Relaxed crystal structures

Ta2MoN2 (P4/nmm), relaxed in r2SCAN:
{"group": "P4/nmm", "origin": 2, "cell": {"a": 3.069, "c": 12.384}, "sites": [["Ta", "2c", 0.25, 0.25, 0.2895], ["Ta", "2c", 0.25, 0.25, 0.921], ["Mo", "2c", 0.25, 0.25, 0.5616], ["N", "2c", 0.25, 0.25, 0.7385], ["N", "2c", 0.25, 0.25, 0.1063]]}

Mo3Co2N (P4132), relaxed in r2SCAN:
{"group": "P4_132", "cell": {"a": 6.636}, "sites": [["Mo", "12d", 0.125, 0.2028, 0.4528], ["Co", "8c", 0.071, 0.071, 0.071], ["N", "4a", 0.375, 0.375, 0.375]]}
